Relaxed structures from a DFT study of P on S's site in free-standing monolayer MoSSe (Janus 2H)

They can include metastable forms and reference structures, such as a clean host or a free molecule. Learned potentials proposed many of the starting structures, and made any amorphous part.

A slab (Mo36PS35Se36, charge +2, net moment 1 μB), relaxed in r2SCAN+rVV10:
108
Lattice="19.4219 0 0 -9.7109 16.8198 0 0 0 19" pbc="T T F"
Se 3.244 1.86 7.916
Se 6.477 1.867 7.885
Se 9.711 1.87 7.876
Se 12.945 1.867 7.885
Se 16.178 1.86 7.916
Se -1.615 4.682 7.916
Se 1.615 4.682 7.917
Se 4.849 4.668 7.894
Se 8.09 4.673 7.878
Se 11.332 4.673 7.878
Se 14.572 4.668 7.895
Se -3.238 7.478 7.885
Se 0 7.475 7.892
Se 3.237 7.478 7.885
Se 6.474 7.473 7.878
Se 9.711 7.475 7.876
Se 12.948 7.472 7.878
Se -4.857 10.277 7.876
Se -1.619 10.279 7.878
Se 1.619 10.279 7.878
Se 4.857 10.277 7.876
Se 8.095 10.279 7.878
Se 11.327 10.279 7.878
Se -6.472 13.079 7.885
Se -3.237 13.081 7.878
Se 0 13.081 7.876
Se 3.237 13.081 7.878
Se 6.472 13.079 7.885
Se 9.711 13.088 7.895
Se -8.082 15.883 7.917
Se -4.855 15.885 7.892
Se -1.618 15.885 7.877
Se 1.618 15.885 7.878
Se 4.856 15.885 7.893
Se 8.082 15.883 7.917
Se 0 1.868 7.966
Mo 9.711 0 9.57
Mo 1.66 2.827 9.641
Mo 4.875 2.798 9.59
Mo 8.097 2.804 9.572
Mo 11.325 2.804 9.572
Mo 14.547 2.798 9.591
Mo 17.761 2.827 9.641
Mo -3.243 5.625 9.591
Mo 0 5.63 9.609
Mo 3.243 5.625 9.591
Mo 6.476 5.608 9.575
Mo 9.711 5.607 9.569
Mo 12.946 5.608 9.576
Mo -1.621 8.418 9.577
Mo 1.621 8.418 9.577
Mo 4.859 8.412 9.572
Mo 8.094 8.409 9.569
Mo 11.328 8.409 9.569
Mo 14.563 8.412 9.572
Mo -6.473 11.208 9.572
Mo -3.239 11.212 9.57
Mo 0 11.214 9.57
Mo 3.239 11.212 9.57
Mo 6.473 11.208 9.572
Mo 9.711 11.21 9.576
Mo -8.079 14.001 9.591
Mo -4.849 14.009 9.577
Mo -1.617 14.015 9.57
Mo 1.617 14.015 9.57
Mo 4.849 14.009 9.577
Mo 8.079 14.001 9.591
Mo -6.453 16.807 9.609
Mo -3.228 16.817 9.577
Mo 3.228 16.817 9.577
Mo 6.453 16.807 9.609
Mo 9.711 16.771 9.642
P 0 1.868 10.988
S 3.292 1.855 11.124
S 6.497 1.863 11.099
S 9.711 1.868 11.088
S 12.925 1.863 11.1
S 16.13 1.855 11.124
S -1.634 4.725 11.124
S 1.635 4.726 11.124
S 4.867 4.678 11.103
S 8.097 4.673 11.088
S 11.325 4.673 11.089
S 14.555 4.678 11.104
S -3.244 7.498 11.099
S 0 7.509 11.108
S 3.244 7.498 11.099
S 6.477 7.478 11.088
S 9.711 7.475 11.085
S 12.945 7.478 11.089
S -4.856 10.278 11.088
S -1.619 10.287 11.09
S 1.619 10.287 11.09
S 4.856 10.278 11.088
S 8.092 10.274 11.089
S 11.33 10.274 11.089
S -6.458 13.064 11.099
S -3.23 13.077 11.09
S 0 13.081 11.086
S 3.23 13.077 11.09
S 6.458 13.064 11.1
S 9.711 13.068 11.104
S -8.054 15.844 11.124
S 8.054 15.844 11.124
S -4.826 15.868 11.107
S -1.611 15.881 11.09
S 1.611 15.881 11.09
S 4.826 15.868 11.108

A slab (Mo36PS35Se36, charge +1), relaxed in r2SCAN+rVV10:
108
Lattice="19.4219 0 0 -9.7109 16.8198 0 0 0 19" pbc="T T F"
Se 3.244 1.86 7.927
Se 6.478 1.868 7.889
Se 9.711 1.87 7.875
Se 12.944 1.867 7.889
Se 16.178 1.86 7.927
Se -1.614 4.682 7.927
Se 1.615 4.682 7.927
Se 4.851 4.669 7.901
Se 8.091 4.674 7.878
Se 11.331 4.674 7.878
Se 14.571 4.669 7.901
Se -3.238 7.479 7.889
Se 0 7.476 7.897
Se 3.238 7.479 7.889
Se 6.475 7.473 7.878
Se 9.711 7.475 7.875
Se 12.947 7.473 7.878
Se -4.857 10.277 7.875
Se -1.619 10.279 7.875
Se 1.619 10.279 7.875
Se 4.857 10.278 7.875
Se 8.095 10.278 7.878
Se 11.327 10.278 7.878
Se -6.471 13.078 7.889
Se -3.236 13.081 7.874
Se 0 13.082 7.87
Se 3.237 13.081 7.875
Se 6.471 13.079 7.89
Se 9.711 13.086 7.901
Se -8.081 15.883 7.927
Se -4.854 15.884 7.897
Se -1.617 15.885 7.874
Se 1.618 15.885 7.875
Se 4.855 15.884 7.898
Se 8.081 15.883 7.927
Se 0 1.868 7.972
Mo 9.711 -0.001 9.566
Mo 1.656 2.825 9.65
Mo 4.878 2.798 9.596
Mo 8.1 2.805 9.571
Mo 11.322 2.805 9.571
Mo 14.544 2.798 9.597
Mo 17.766 2.825 9.65
Mo -3.244 5.627 9.597
Mo 0 5.634 9.616
Mo 3.244 5.628 9.597
Mo 6.478 5.608 9.576
Mo 9.711 5.607 9.568
Mo 12.944 5.608 9.577
Mo -1.621 8.422 9.578
Mo 1.622 8.422 9.578
Mo 4.861 8.415 9.571
Mo 8.094 8.409 9.568
Mo 11.328 8.409 9.568
Mo 14.561 8.415 9.571
Mo -3.236 11.213 9.566
Mo 0 11.216 9.565
Mo 3.236 11.213 9.567
Mo 6.472 11.205 9.572
Mo 9.711 11.208 9.577
Mo 12.95 11.205 9.571
Mo -8.077 13.999 9.596
Mo -4.846 14.007 9.578
Mo -1.615 14.014 9.564
Mo 1.616 14.014 9.565
Mo 4.846 14.007 9.578
Mo 8.078 13.999 9.597
Mo -6.45 16.805 9.616
Mo -3.224 16.816 9.578
Mo 3.225 16.816 9.578
Mo 6.45 16.805 9.617
Mo 9.711 16.776 9.65
P 0 1.868 11.008
S 3.294 1.856 11.129
S 6.504 1.862 11.103
S 9.711 1.866 11.094
S 12.919 1.862 11.104
S 16.128 1.856 11.13
S -1.636 4.727 11.13
S 1.637 4.727 11.13
S 4.872 4.681 11.11
S 8.1 4.674 11.095
S 11.323 4.674 11.095
S 14.55 4.681 11.11
S -3.246 7.504 11.103
S 0 7.517 11.113
S 3.246 7.504 11.104
S 6.48 7.48 11.095
S 9.711 7.475 11.09
S 12.943 7.48 11.095
S -4.853 10.279 11.094
S -1.618 10.292 11.094
S 1.618 10.292 11.094
S 4.854 10.279 11.094
S 8.091 10.271 11.095
S 11.331 10.271 11.095
S -6.454 13.059 11.103
S -3.225 13.075 11.094
S 0 13.082 11.088
S 3.225 13.075 11.094
S 6.454 13.059 11.104
S 9.711 13.062 11.11
S -8.053 15.842 11.13
S 8.054 15.842 11.13
S -4.819 15.864 11.112
S -1.606 15.878 11.094
S 1.607 15.878 11.094
S 4.819 15.864 11.113

A slab (Mo36PS35Se36, charge +1, net moment 2 μB), relaxed in r2SCAN+rVV10:
108
Lattice="19.4219 0 0 -9.7109 16.8198 0 0 0 19" pbc="T T F"
Se -0.001 1.867 7.928
Se 3.244 1.861 7.9
Se 6.479 1.867 7.888
Se 9.71 1.867 7.883
Se 12.944 1.868 7.889
Se 16.18 1.86 7.902
Se -1.616 4.686 7.894
Se 1.618 4.684 7.893
Se 4.854 4.669 7.891
Se 8.092 4.673 7.884
Se 11.331 4.671 7.885
Se 14.567 4.669 7.892
Se -3.236 7.479 7.887
Se 0 7.477 7.891
Se 3.238 7.48 7.886
Se 6.476 7.475 7.883
Se 9.71 7.473 7.882
Se 12.947 7.476 7.883
Se -4.856 10.277 7.882
Se -1.619 10.281 7.882
Se 1.62 10.28 7.882
Se 4.855 10.277 7.882
Se 8.092 10.279 7.883
Se 11.331 10.278 7.883
Se -6.472 13.08 7.888
Se -3.234 13.081 7.883
Se -0.001 13.081 7.882
Se 3.235 13.082 7.883
Se 6.473 13.079 7.888
Se 9.71 13.083 7.891
Se -8.078 15.882 7.899
Se -4.852 15.882 7.891
Se -1.618 15.886 7.884
Se 1.619 15.884 7.885
Se 4.85 15.882 7.89
Se 8.079 15.884 7.9
Mo 12.943 0.001 9.58
Mo 1.639 2.823 9.601
Mo 4.866 2.798 9.584
Mo 8.098 2.804 9.577
Mo 11.323 2.801 9.577
Mo 14.558 2.797 9.585
Mo 17.784 2.826 9.603
Mo -3.242 5.615 9.582
Mo 0.002 5.615 9.591
Mo 3.24 5.618 9.581
Mo 6.474 5.608 9.577
Mo 9.713 5.605 9.575
Mo 12.947 5.611 9.578
Mo -4.855 8.41 9.576
Mo -1.619 8.42 9.578
Mo 1.619 8.417 9.578
Mo 4.859 8.41 9.575
Mo 8.094 8.411 9.574
Mo 11.326 8.408 9.574
Mo -6.472 11.212 9.576
Mo -3.239 11.212 9.575
Mo 0.002 11.213 9.574
Mo 3.238 11.215 9.574
Mo 6.47 11.209 9.576
Mo 9.713 11.209 9.577
Mo -8.089 14.008 9.583
Mo -4.848 14.01 9.579
Mo -1.616 14.017 9.575
Mo 1.614 14.014 9.575
Mo 4.852 14.01 9.579
Mo 8.087 14.011 9.584
Mo -6.459 16.811 9.594
Mo -3.233 16.818 9.58
Mo 0.002 16.817 9.576
Mo 6.455 16.807 9.595
Mo 9.714 16.788 9.606
P -0.002 1.862 11.051
S 3.26 1.864 11.115
S 6.488 1.866 11.105
S 9.71 1.865 11.103
S 12.935 1.868 11.106
S 16.164 1.862 11.114
S -1.626 4.703 11.117
S 1.629 4.7 11.116
S 4.86 4.674 11.103
S 8.093 4.674 11.1
S 11.33 4.673 11.1
S 14.56 4.673 11.105
S -3.238 7.487 11.103
S 0 7.489 11.106
S 3.239 7.489 11.103
S 6.478 7.477 11.1
S 9.71 7.473 11.099
S 12.944 7.479 11.1
S -4.856 10.277 11.1
S -1.619 10.286 11.101
S 1.621 10.284 11.101
S 4.854 10.277 11.1
S 8.091 10.277 11.1
S 11.333 10.275 11.1
S -6.468 13.075 11.103
S -3.229 13.079 11.102
S -0.001 13.079 11.1
S 3.231 13.08 11.102
S 6.469 13.072 11.104
S 9.71 13.072 11.105
S -8.068 15.865 11.118
S -4.84 15.873 11.11
S -1.615 15.883 11.102
S 1.616 15.882 11.102
S 4.837 15.872 11.111
S 8.07 15.867 11.117

A slab (Mo36PS35Se36, net moment 1 μB), relaxed in r2SCAN+rVV10:
108
Lattice="19.4219 0 0 -9.7109 16.8198 0 0 0 19" pbc="T T F"
Se 0.001 1.869 7.922
Se 3.247 1.859 7.9
Se 6.477 1.866 7.892
Se 9.71 1.868 7.887
Se 12.944 1.866 7.887
Se 16.177 1.859 7.895
Se -1.614 4.685 7.896
Se 1.615 4.684 7.898
Se 4.853 4.669 7.894
Se 8.092 4.671 7.888
Se 11.33 4.672 7.886
Se 14.569 4.671 7.891
Se -3.237 7.48 7.888
Se 0 7.48 7.892
Se 3.238 7.479 7.889
Se 6.475 7.474 7.887
Se 9.711 7.475 7.886
Se 12.948 7.475 7.887
Se -4.856 10.279 7.887
Se -1.618 10.281 7.887
Se 1.619 10.28 7.886
Se 4.857 10.278 7.885
Se 8.094 10.278 7.887
Se 11.329 10.279 7.888
Se -6.47 13.08 7.891
Se -3.236 13.081 7.889
Se -0.001 13.082 7.886
Se 3.236 13.081 7.885
Se 6.472 13.079 7.888
Se 9.712 13.085 7.893
Se -8.078 15.883 7.9
Se -4.852 15.883 7.895
Se -1.618 15.884 7.888
Se 1.617 15.884 7.885
Se 4.853 15.882 7.89
Se 8.082 15.882 7.897
Mo 1.642 2.817 9.601
Mo 4.866 2.799 9.586
Mo 8.095 2.802 9.579
Mo 11.327 2.802 9.577
Mo 14.557 2.799 9.58
Mo 17.78 2.817 9.599
Mo -3.239 5.617 9.582
Mo -0.001 5.623 9.592
Mo 3.239 5.617 9.584
Mo 6.475 5.606 9.58
Mo 9.711 5.606 9.577
Mo 12.947 5.607 9.578
Mo -4.857 8.412 9.578
Mo -1.619 8.416 9.58
Mo 1.62 8.417 9.579
Mo 4.857 8.412 9.577
Mo 8.093 8.409 9.577
Mo 11.329 8.409 9.577
Mo -6.472 11.211 9.579
Mo -3.236 11.213 9.578
Mo 0.001 11.215 9.577
Mo 3.237 11.213 9.576
Mo 6.473 11.21 9.577
Mo 9.711 11.212 9.579
Mo -8.084 14.01 9.585
Mo -4.85 14.012 9.583
Mo -1.617 14.015 9.579
Mo 1.618 14.015 9.576
Mo 4.851 14.011 9.578
Mo 8.085 14.009 9.582
Mo -6.459 16.813 9.596
Mo -3.231 16.817 9.583
Mo 0 16.818 9.578
Mo 3.231 16.817 9.578
Mo 6.461 16.811 9.59
Mo 9.712 16.794 9.6
P -0.001 1.869 11.044
S 3.262 1.863 11.115
S 6.485 1.866 11.107
S 9.712 1.867 11.101
S 12.939 1.865 11.102
S 16.16 1.86 11.111
S -1.625 4.697 11.112
S 1.623 4.698 11.112
S 4.859 4.675 11.105
S 8.094 4.672 11.101
S 11.329 4.672 11.1
S 14.563 4.673 11.101
S -3.239 7.485 11.103
S 0 7.493 11.108
S 3.24 7.486 11.103
S 6.476 7.476 11.1
S 9.711 7.474 11.1
S 12.947 7.476 11.1
S -4.854 10.278 11.102
S -1.617 10.283 11.102
S 1.62 10.284 11.102
S 4.855 10.279 11.1
S 8.092 10.276 11.1
S 11.329 10.277 11.101
S -6.467 13.074 11.106
S -3.232 13.079 11.104
S 0.002 13.081 11.101
S 3.234 13.079 11.101
S 6.467 13.074 11.103
S 9.71 13.078 11.104
S -8.074 15.868 11.114
S -4.84 15.876 11.112
S -1.613 15.882 11.104
S 1.616 15.882 11.101
S 4.842 15.876 11.105
S 8.074 15.868 11.111

A slab (Mo36PS35Se36, charge +1), relaxed in HSE06:
108
Lattice="19.289 0 0 -9.6445 16.7047 0 0 0 19" pbc="T T F"
Se 3.226 1.848 7.929
Se 16.063 1.848 7.929
Se 6.435 1.855 7.891
Se 9.645 1.857 7.879
Se 12.854 1.855 7.892
Se 4.818 4.638 7.904
Se 8.036 4.642 7.881
Se 11.253 4.642 7.882
Se 14.471 4.638 7.904
Se -1.606 4.654 7.929
Se 1.606 4.654 7.929
Se -3.217 7.429 7.892
Se 0 7.424 7.902
Se 3.217 7.43 7.891
Se 6.431 7.422 7.881
Se 9.645 7.424 7.877
Se 12.858 7.422 7.882
Se -4.823 10.207 7.879
Se -1.608 10.209 7.879
Se 1.608 10.209 7.879
Se 4.824 10.208 7.879
Se 8.04 10.209 7.882
Se 11.25 10.208 7.882
Se -6.426 12.988 7.891
Se -3.214 12.992 7.879
Se 0 12.992 7.875
Se 3.215 12.992 7.879
Se 6.426 12.988 7.892
Se 9.645 12.997 7.904
Se -8.025 15.771 7.929
Se -4.822 15.776 7.901
Se -1.606 15.776 7.879
Se 1.607 15.777 7.879
Se 4.822 15.776 7.902
Se 8.025 15.771 7.929
Se 0 1.856 7.991
Mo 9.645 -0.001 9.562
Mo 1.664 2.816 9.647
Mo 4.847 2.778 9.592
Mo 8.044 2.786 9.567
Mo 11.245 2.785 9.567
Mo 14.442 2.778 9.592
Mo 17.625 2.816 9.647
Mo -3.222 5.592 9.592
Mo 0 5.593 9.612
Mo 3.223 5.593 9.592
Mo 6.435 5.571 9.572
Mo 9.645 5.57 9.563
Mo 12.855 5.571 9.572
Mo -4.827 8.358 9.567
Mo -1.611 8.364 9.574
Mo 1.611 8.364 9.574
Mo 4.827 8.358 9.567
Mo 8.038 8.352 9.563
Mo 11.251 8.351 9.563
Mo -6.427 11.129 9.567
Mo -3.214 11.137 9.562
Mo 0 11.139 9.561
Mo 3.214 11.137 9.563
Mo 6.428 11.129 9.567
Mo 9.645 11.131 9.572
Mo -8.02 13.902 9.592
Mo -4.813 13.911 9.573
Mo -1.605 13.919 9.561
Mo 1.605 13.919 9.561
Mo 4.814 13.911 9.574
Mo 8.02 13.902 9.592
Mo 9.645 16.64 9.647
Mo -6.408 16.692 9.612
Mo -3.202 16.702 9.573
Mo 3.203 16.702 9.574
Mo 6.408 16.692 9.612
P 0 1.856 10.94
S 3.283 1.842 11.124
S 6.461 1.85 11.094
S 12.828 1.85 11.095
S 16.007 1.842 11.125
S 9.645 1.854 11.083
S 8.045 4.643 11.083
S 11.245 4.643 11.083
S -1.629 4.705 11.125
S 1.629 4.706 11.124
S 4.84 4.65 11.099
S 14.449 4.65 11.1
S 6.436 7.429 11.083
S 9.645 7.424 11.079
S 12.853 7.429 11.083
S -3.225 7.454 11.095
S 0 7.464 11.102
S 3.225 7.454 11.094
S -4.82 10.209 11.083
S -1.607 10.221 11.083
S 1.607 10.221 11.083
S 4.821 10.209 11.083
S 8.036 10.201 11.083
S 11.253 10.201 11.083
S -6.408 12.969 11.094
S -3.203 12.986 11.083
S 0 12.992 11.078
S 3.204 12.986 11.084
S 6.409 12.969 11.095
S 9.645 12.972 11.099
S -7.991 15.725 11.124
S 7.991 15.725 11.125
S -4.787 15.756 11.102
S -1.596 15.77 11.083
S 1.596 15.77 11.083
S 4.788 15.757 11.102

A slab (Mo36PS35Se36, charge -1), relaxed in r2SCAN+rVV10:
108
Lattice="19.4219 0 0 -9.7109 16.8198 0 0 0 19" pbc="T T F"
Se 0.001 1.869 7.86
Se 3.242 1.86 7.87
Se 6.475 1.865 7.878
Se 9.711 1.867 7.879
Se 12.947 1.865 7.875
Se 16.182 1.86 7.866
Se -1.612 4.68 7.867
Se 1.613 4.679 7.869
Se 4.853 4.67 7.876
Se 8.091 4.67 7.88
Se 11.33 4.67 7.878
Se 14.569 4.671 7.874
Se -3.235 7.478 7.875
Se 0.001 7.479 7.875
Se 3.235 7.477 7.877
Se 6.473 7.475 7.879
Se 9.711 7.475 7.88
Se 12.95 7.476 7.878
Se -4.854 10.28 7.88
Se -1.618 10.281 7.878
Se 1.618 10.28 7.878
Se 4.855 10.279 7.879
Se 8.092 10.279 7.879
Se 11.331 10.28 7.88
Se -6.47 13.082 7.878
Se -3.235 13.082 7.88
Se 0 13.082 7.879
Se 3.236 13.081 7.877
Se 6.472 13.082 7.876
Se 9.712 13.085 7.875
Se -8.081 15.886 7.871
Se -4.852 15.883 7.878
Se -1.618 15.884 7.88
Se 1.617 15.884 7.878
Se 4.853 15.883 7.875
Se 8.085 15.885 7.868
Mo 0.001 0.01 9.553
Mo -1.61 2.798 9.551
Mo 1.609 2.798 9.554
Mo 4.856 2.8 9.563
Mo 8.092 2.8 9.569
Mo 11.33 2.8 9.567
Mo 14.567 2.8 9.559
Mo -3.235 5.608 9.56
Mo -0.001 5.614 9.564
Mo 3.235 5.608 9.562
Mo 6.472 5.605 9.567
Mo 9.711 5.605 9.569
Mo 12.95 5.605 9.565
Mo -4.853 8.41 9.568
Mo -1.617 8.413 9.567
Mo 1.618 8.413 9.567
Mo 4.854 8.411 9.568
Mo 8.092 8.41 9.569
Mo 11.331 8.41 9.569
Mo -6.472 11.214 9.569
Mo -3.235 11.213 9.57
Mo 0.001 11.214 9.569
Mo 3.236 11.214 9.568
Mo 6.473 11.214 9.568
Mo 9.711 11.215 9.567
Mo -8.089 14.017 9.563
Mo -4.851 14.015 9.57
Mo -1.617 14.015 9.57
Mo 1.618 14.015 9.568
Mo 4.853 14.015 9.566
Mo 8.091 14.017 9.561
Mo -6.467 16.817 9.567
Mo -3.234 16.817 9.57
Mo 0 16.817 9.569
Mo 3.235 16.817 9.566
Mo 6.469 16.816 9.563
P -0.002 1.869 11.14
S 3.226 1.869 11.085
S 6.471 1.867 11.091
S 9.712 1.867 11.092
S 12.953 1.866 11.088
S 16.197 1.868 11.081
S -1.613 4.662 11.082
S 1.611 4.663 11.084
S 4.849 4.669 11.085
S 8.091 4.67 11.091
S 11.332 4.67 11.089
S 14.574 4.668 11.083
S -3.233 7.472 11.089
S 0 7.478 11.09
S 3.234 7.473 11.089
S 6.472 7.474 11.091
S 9.711 7.475 11.091
S 12.951 7.473 11.09
S -4.853 10.278 11.092
S -1.617 10.279 11.092
S 1.619 10.28 11.092
S 4.855 10.28 11.091
S 8.092 10.281 11.091
S 11.33 10.281 11.091
S -6.474 13.085 11.091
S -3.235 13.081 11.094
S 0.001 13.082 11.093
S 3.237 13.082 11.091
S 6.475 13.086 11.089
S 9.711 13.089 11.085
S -8.097 15.896 11.084
S -4.853 15.884 11.093
S -1.617 15.884 11.093
S 1.619 15.884 11.091
S 4.855 15.884 11.089
S 8.098 15.896 11.083

A slab (Mo36PS35Se36, charge -2, net moment 1 μB), relaxed in r2SCAN+rVV10:
108
Lattice="19.4219 0 0 -9.7109 16.8198 0 0 0 19" pbc="T T F"
Se 0.003 1.87 7.86
Se 3.243 1.862 7.87
Se 6.477 1.867 7.882
Se 9.713 1.868 7.887
Se 12.949 1.866 7.883
Se 16.184 1.862 7.869
Se -1.61 4.681 7.869
Se 1.615 4.681 7.872
Se 4.855 4.672 7.879
Se 8.094 4.671 7.885
Se 11.332 4.672 7.886
Se 14.572 4.672 7.881
Se -3.232 7.479 7.882
Se 0.003 7.48 7.882
Se 3.238 7.479 7.882
Se 6.474 7.476 7.886
Se 9.713 7.476 7.887
Se 12.951 7.476 7.886
Se -4.852 10.28 7.888
Se -1.615 10.281 7.887
Se 1.62 10.281 7.888
Se 4.856 10.28 7.887
Se 8.093 10.281 7.887
Se 11.333 10.281 7.886
Se -6.468 13.084 7.883
Se -3.233 13.082 7.888
Se 0.002 13.083 7.889
Se 3.237 13.083 7.888
Se 6.473 13.083 7.882
Se 9.713 13.086 7.879
Se -8.081 15.887 7.871
Se -4.85 15.884 7.88
Se -1.615 15.885 7.887
Se 1.62 15.885 7.887
Se 4.855 15.884 7.882
Se 8.086 15.887 7.872
Mo 0.003 0.015 9.552
Mo 3.244 0 9.566
Mo 6.476 -0.002 9.572
Mo 9.713 0 9.574
Mo 12.95 -0.001 9.574
Mo 16.183 0.001 9.565
Mo -1.606 2.799 9.553
Mo 1.61 2.797 9.553
Mo 4.855 2.802 9.563
Mo 8.093 2.802 9.574
Mo 11.334 2.802 9.573
Mo 14.572 2.799 9.563
Mo -3.228 5.608 9.564
Mo 0.001 5.611 9.565
Mo 3.236 5.608 9.565
Mo 6.473 5.604 9.57
Mo 9.713 5.606 9.573
Mo 12.953 5.605 9.572
Mo -4.85 8.41 9.572
Mo -1.615 8.411 9.574
Mo 1.621 8.411 9.573
Mo 4.854 8.411 9.573
Mo 8.094 8.411 9.576
Mo 11.332 8.411 9.574
Mo -6.47 11.217 9.575
Mo -3.233 11.214 9.575
Mo 0.002 11.214 9.575
Mo 3.238 11.214 9.577
Mo 6.474 11.217 9.573
Mo 9.713 11.219 9.57
Mo -8.09 14.021 9.564
Mo -4.851 14.02 9.571
Mo -1.616 14.017 9.578
Mo 1.62 14.017 9.576
Mo 4.857 14.017 9.572
Mo 8.093 14.02 9.565
P 0.002 1.87 11.14
S 3.226 1.871 11.083
S 6.468 1.869 11.09
S 9.714 1.868 11.093
S 12.958 1.87 11.09
S 16.201 1.87 11.083
S -1.609 4.662 11.083
S 1.612 4.661 11.083
S 4.85 4.667 11.085
S 8.092 4.673 11.092
S 11.333 4.671 11.092
S 14.579 4.667 11.084
S -3.232 7.471 11.091
S 0.003 7.474 11.092
S 3.237 7.472 11.092
S 6.472 7.474 11.092
S 9.714 7.475 11.093
S 12.953 7.476 11.092
S -4.852 10.278 11.093
S -1.616 10.28 11.095
S 1.619 10.278 11.095
S 4.858 10.278 11.094
S 8.095 10.285 11.092
S 11.33 10.283 11.092
S -6.474 13.091 11.09
S -3.237 13.083 11.095
S 0.003 13.082 11.097
S 3.241 13.085 11.095
S 6.478 13.089 11.091
S 9.714 13.092 11.085
S -8.097 15.899 11.081
S -4.854 15.887 11.092
S -1.617 15.888 11.095
S 1.62 15.886 11.095
S 4.861 15.886 11.091
S 8.102 15.9 11.082

A slab (Mo36PS35Se36, charge -2, net moment 1 μB), relaxed in r2SCAN+rVV10:
108
Lattice="19.4219 0 0 -9.7109 16.8198 0 0 0 19" pbc="T T F"
Se 0 1.868 7.861
Se 3.24 1.86 7.871
Se 6.475 1.865 7.882
Se 9.712 1.866 7.888
Se 12.947 1.864 7.883
Se 16.181 1.859 7.871
Se -1.613 4.68 7.87
Se 1.612 4.679 7.873
Se 4.853 4.67 7.879
Se 8.092 4.669 7.886
Se 11.331 4.67 7.886
Se 14.57 4.67 7.881
Se -3.234 7.477 7.884
Se 0.001 7.479 7.883
Se 3.235 7.477 7.884
Se 6.471 7.476 7.887
Se 9.71 7.475 7.887
Se 12.95 7.475 7.886
Se -4.854 10.278 7.888
Se -1.617 10.28 7.889
Se 1.618 10.281 7.89
Se 4.854 10.28 7.889
Se 8.091 10.28 7.887
Se 11.33 10.28 7.886
Se -6.47 13.082 7.883
Se -3.234 13.081 7.889
Se 0 13.081 7.891
Se 3.235 13.081 7.89
Se 6.47 13.082 7.883
Se 9.711 13.085 7.88
Se -8.084 15.885 7.87
Se -4.851 15.883 7.881
Se -1.616 15.883 7.889
Se 1.617 15.883 7.889
Se 4.852 15.882 7.885
Se 8.082 15.885 7.872
Mo 0.001 0.011 9.553
Mo 9.711 -0.001 9.578
Mo 12.947 -0.001 9.576
Mo -1.608 2.798 9.553
Mo 1.607 2.795 9.553
Mo 4.854 2.801 9.564
Mo 8.091 2.799 9.575
Mo 11.332 2.8 9.573
Mo 14.568 2.798 9.565
Mo -3.232 5.605 9.563
Mo -0.003 5.611 9.567
Mo 3.235 5.605 9.566
Mo 6.47 5.603 9.569
Mo 9.711 5.605 9.574
Mo 12.951 5.605 9.572
Mo -4.853 8.408 9.574
Mo -1.616 8.41 9.575
Mo 1.618 8.41 9.573
Mo 4.852 8.41 9.575
Mo 8.092 8.41 9.576
Mo 11.33 8.41 9.572
Mo -6.474 11.215 9.575
Mo -3.236 11.213 9.576
Mo -0.001 11.213 9.58
Mo 3.237 11.213 9.58
Mo 6.473 11.216 9.574
Mo 9.712 11.217 9.572
Mo -8.09 14.02 9.563
Mo -4.853 14.017 9.574
Mo -1.618 14.015 9.58
Mo 1.617 14.015 9.578
Mo 4.855 14.014 9.575
Mo 8.089 14.018 9.566
Mo -6.47 16.815 9.566
Mo -3.237 16.818 9.572
Mo 6.47 16.818 9.567
P -0.001 1.867 11.139
S 3.223 1.868 11.082
S 6.467 1.866 11.091
S 9.713 1.869 11.095
S 12.953 1.869 11.093
S 16.199 1.868 11.084
S -1.613 4.66 11.084
S 1.61 4.659 11.083
S 4.849 4.667 11.086
S 8.088 4.671 11.091
S 11.332 4.669 11.092
S 14.576 4.667 11.085
S -3.233 7.468 11.091
S 0.001 7.474 11.093
S 3.233 7.47 11.092
S 6.471 7.471 11.092
S 9.712 7.475 11.093
S 12.949 7.474 11.093
S -4.855 10.278 11.094
S -1.62 10.278 11.098
S 1.618 10.276 11.098
S 4.858 10.279 11.096
S 8.092 10.283 11.093
S 11.329 10.28 11.093
S -6.477 13.089 11.091
S -3.238 13.08 11.097
S 0.001 13.082 11.1
S 3.237 13.083 11.098
S 6.477 13.086 11.093
S 9.712 13.092 11.085
S -8.098 15.896 11.082
S -4.856 15.886 11.092
S -1.621 15.886 11.097
S 1.619 15.884 11.098
S 4.858 15.886 11.093
S 8.1 15.898 11.084
